Relaxed structures from a DFT study of these cases:
- HfCl4 adsorbed on a full inhibitor layer of butylphosphonic acid (bound by BuPO3H2 → PC4H10O3* + ½ H2; 5.7 per nm²) on bare Ru(0001)
- the reaction [C4H10O3P]H* + HfCl4 → [C4H10O3P]HfCl3* + HCl at a full inhibitor layer of butylphosphonic acid (bound by BuPO3H2 → PC4H10O3* + ½ H2; 5.7 per nm²) on bare Ru(0001)
- the reaction HfCl4 → HfCl3* + Cl* at a full inhibitor layer of butylphosphonic acid (bound by BuPO3H2 → PC4H10O3* + ½ H2; 5.7 per nm²) on bare Ru(0001)
- HfCl4 adsorbed on a full inhibitor layer of butylphosphonic acid (bound by BuPO3H2 → PC4H10O3* + ½ H2; 5.7 per nm²), less one molecule per cell, on bare Ru(0001)
- the reaction [C4H10O3P]H* + HfCl4 → [C4H10O3P]HfCl3* + HCl at a full inhibitor layer of butylphosphonic acid (bound by BuPO3H2 → PC4H10O3* + ½ H2; 5.7 per nm²), less one molecule per cell, on bare Ru(0001)
- the reaction HfCl4 → HfCl3* + Cl* at a full inhibitor layer of butylphosphonic acid (bound by BuPO3H2 → PC4H10O3* + ½ H2; 5.7 per nm²), less one molecule per cell, on bare Ru(0001)

They can include metastable forms and reference structures, such as a clean host or a free molecule. Learned potentials proposed many of the starting structures, and made any amorphous part.

A slab (C32Cl3H79HfO24P8Ru100), relaxed in r2SCAN+rVV10 with the first 50 atoms held:
247
Lattice="13.485 0 0 -6.7425 11.6784 0 0 0 32.5" pbc="T T F"
Ru 0 1.557 6
Ru 2.697 1.557 6
Ru 5.394 1.557 6
Ru 8.091 1.557 6
Ru 10.788 1.557 6
Ru -1.349 3.893 6
Ru 1.348 3.893 6
Ru 4.045 3.893 6
Ru 6.742 3.893 6
Ru 9.439 3.893 6
Ru -2.697 6.229 6
Ru 0 6.229 6
Ru 2.697 6.229 6
Ru 5.394 6.229 6
Ru 8.091 6.229 6
Ru -4.046 8.564 6
Ru -1.349 8.564 6
Ru 1.348 8.564 6
Ru 4.045 8.564 6
Ru 6.742 8.564 6
Ru -5.394 10.9 6
Ru -2.697 10.9 6
Ru 0 10.9 6
Ru 2.697 10.9 6
Ru 5.394 10.9 6
Ru 1.348 0.779 8.126
Ru 4.045 0.779 8.126
Ru 6.742 0.779 8.126
Ru 9.439 0.779 8.126
Ru 12.136 0.779 8.126
Ru 0 3.114 8.126
Ru 2.697 3.114 8.126
Ru 5.394 3.114 8.126
Ru 8.091 3.114 8.126
Ru 10.788 3.114 8.126
Ru -1.349 5.45 8.126
Ru 1.348 5.45 8.126
Ru 4.045 5.45 8.126
Ru 6.742 5.45 8.126
Ru 9.439 5.45 8.126
Ru -2.697 7.786 8.126
Ru 0 7.786 8.126
Ru 2.697 7.786 8.126
Ru 5.394 7.786 8.126
Ru 8.091 7.786 8.126
Ru -4.046 10.121 8.126
Ru -1.349 10.121 8.126
Ru 1.348 10.121 8.126
Ru 4.045 10.121 8.126
Ru 6.742 10.121 8.126
Ru 6.749 3.897 10.246
Ru -2.706 6.22 10.229
Ru 0.005 6.229 10.249
Ru -4.064 8.567 10.242
Ru -1.34 8.571 10.24
Ru 4.046 8.571 10.247
Ru 0.003 1.56 10.254
Ru 2.698 1.563 10.261
Ru 5.407 1.553 10.251
Ru 8.095 1.553 10.265
Ru 10.776 1.551 10.27
Ru -1.355 3.884 10.25
Ru 1.348 3.895 10.257
Ru 4.047 3.892 10.26
Ru 9.425 3.889 10.253
Ru 2.706 6.225 10.262
Ru 5.402 6.233 10.253
Ru 8.083 6.239 10.268
Ru 1.354 8.563 10.276
Ru 6.741 8.564 10.266
Ru -5.395 10.902 10.266
Ru -2.688 10.894 10.257
Ru 0.017 10.889 10.284
Ru 2.694 10.896 10.292
Ru 5.391 10.899 10.266
Ru -1.352 5.451 12.246
Ru -2.718 7.77 12.217
Ru 1.361 0.794 12.312
Ru 4.062 0.786 12.265
Ru 6.749 0.774 12.303
Ru 9.418 0.781 12.345
Ru 12.127 0.809 12.269
Ru -0.024 3.123 12.292
Ru 2.678 3.132 12.303
Ru 5.412 3.113 12.282
Ru 8.074 3.124 12.277
Ru 10.742 3.124 12.288
Ru 4.098 5.448 12.301
Ru 9.427 5.417 12.286
Ru 1.345 5.473 12.287
Ru 6.758 5.461 12.292
Ru -0.03 7.76 12.282
Ru 2.744 7.776 12.29
Ru 5.41 7.783 12.261
Ru 8.056 7.786 12.341
Ru -4.035 10.133 12.285
Ru -1.334 10.104 12.309
Ru 4.069 10.109 12.325
Ru 6.742 10.119 12.311
Ru 1.373 10.061 12.362
O 12.049 0.859 14.307
O -0.396 7.529 14.35
O -2.786 7.823 14.327
O 4.054 0.841 14.381
O 2.514 3.234 14.404
O -0.053 3.273 14.369
Cl 10.255 4.598 14.45
O 1.27 5.434 14.385
O -3.908 10.256 14.374
O 6.741 0.575 14.528
O 9.296 0.655 14.54
O 5.202 3.016 14.469
O 4.284 5.439 14.499
O 3.133 7.695 14.487
O 8.245 8.01 14.548
O -1.278 9.93 14.549
O 4.252 10.159 14.467
O 1.526 0.669 14.556
H 4.544 2.236 14.613
H -3.728 8.12 14.574
O 6.701 10.447 14.567
H -6.073 11.222 14.61
H 3.434 6.767 14.713
H -0.361 11.335 14.705
P 1.23 3.952 14.849
O 1.489 9.547 14.784
P 2.877 0.002 14.911
H 5.797 7.081 14.944
P -1.438 8.463 14.921
P 5.299 11.151 14.918
P 5.151 4.414 15.21
P 8.072 1.025 15.31
O 6.615 4.854 15.25
O 7.945 2.542 15.505
H 1.102 6.617 15.474
P 2.189 8.464 15.53
O 6.091 7.49 15.782
P 7.661 7.631 15.882
O 1.378 7.286 16.18
Hf 8.388 4.365 16.273
O 8.377 6.379 16.424
H -0.647 1.757 16.463
C 1.257 4.035 16.641
H 4.599 1.409 16.71
H 3.614 3.555 16.678
H -1.946 7.105 16.746
C -1.829 8.191 16.653
H -2.849 8.588 16.702
H -2.856 10.672 16.734
C -3.562 11.507 16.688
C 5.281 11.471 16.686
C 4.546 4.086 16.838
H -0.385 5.439 16.807
H 3.365 10.054 16.767
H 0.998 10.894 16.786
H 11.005 0.139 16.874
C 7.801 0.296 16.928
H 2.1 4.687 16.873
H 4.078 8.464 16.929
H 7.442 9.755 16.942
H 0.53 0.59 17.016
H 1.491 3.037 17.025
C 3.13 9.014 16.957
C -0.511 0.905 17.135
H 6.789 0.644 17.171
C 7.823 8.779 17.239
H 5.424 10.543 17.245
H -4.474 11.186 17.191
H 5.249 3.376 17.276
H -0.754 3.823 17.328
C 0.025 4.577 17.344
C 3.802 1.041 17.359
H 3.057 1.837 17.427
H -4.593 8.882 17.434
Cl 10.367 3.89 17.544
H 3.554 5.917 17.453
H -0.662 9.759 17.587
C 4.349 5.247 17.807
C -1.029 8.753 17.816
H 9.179 1.684 17.868
H 5.258 5.848 17.876
H -0.154 8.126 17.987
H 9.593 0.001 18.088
C 8.754 0.696 18.054
C 2.456 8.855 18.324
Cl 7.32 4.057 18.413
H 7.037 7.137 18.439
H 2.095 7.832 18.448
H 1.575 9.499 18.385
C 7.117 8.227 18.493
H 6.094 8.611 18.518
C 12.72 1.322 18.583
C 4.38 0.789 18.747
H 11.678 1.639 18.685
H 1.047 5.838 18.737
H -1.645 11.64 18.694
H -0.161 2.208 18.801
C 0.37 4.976 18.776
H -2.704 9.527 18.919
H 4.957 1.671 19.042
H 3.114 4.034 19.077
C -1.899 8.799 19.07
H 0.946 4.168 19.244
C 3.995 4.677 19.179
H -1.488 6.019 19.162
H -2.395 7.83 19.189
H 3.825 10.199 19.296
C 8.093 0.713 19.426
H 7.242 1.398 19.401
H 4.247 8.506 19.443
H 4.816 4.028 19.498
C 3.404 9.203 19.465
H 5.727 11.011 19.451
C 13.047 0.247 19.609
C -0.834 5.294 19.649
H -3.972 11.272 19.582
H -6.125 11.658 19.556
H 0.95 11.397 19.653
C 3.335 0.499 19.812
H -1.435 4.403 19.831
H -4.656 8.104 19.771
C 7.841 8.575 19.788
H -5.475 9.654 19.84
H 2.622 1.325 19.892
H 2.909 6.377 19.953
C 3.742 5.734 20.237
H 9.421 2.17 20.301
C -1.129 9.133 20.336
H -0.673 10.124 20.273
H 4.622 6.368 20.376
H 9.943 0.5 20.545
C 9.069 1.156 20.507
H -0.327 8.41 20.504
H 12.843 0.589 20.626
H -0.528 5.703 20.615
H 3.794 0.356 20.792
C 2.744 9.162 20.836
H 1.937 9.893 20.909
H 6.915 7.031 20.99
C 7.073 8.112 21.017
H 2.318 8.178 21.042
H 6.093 8.594 21.071
H 3.5 5.285 21.202
H -1.779 9.124 21.212
H 8.605 1.152 21.495
H 3.464 9.384 21.627
H 7.611 8.348 21.936
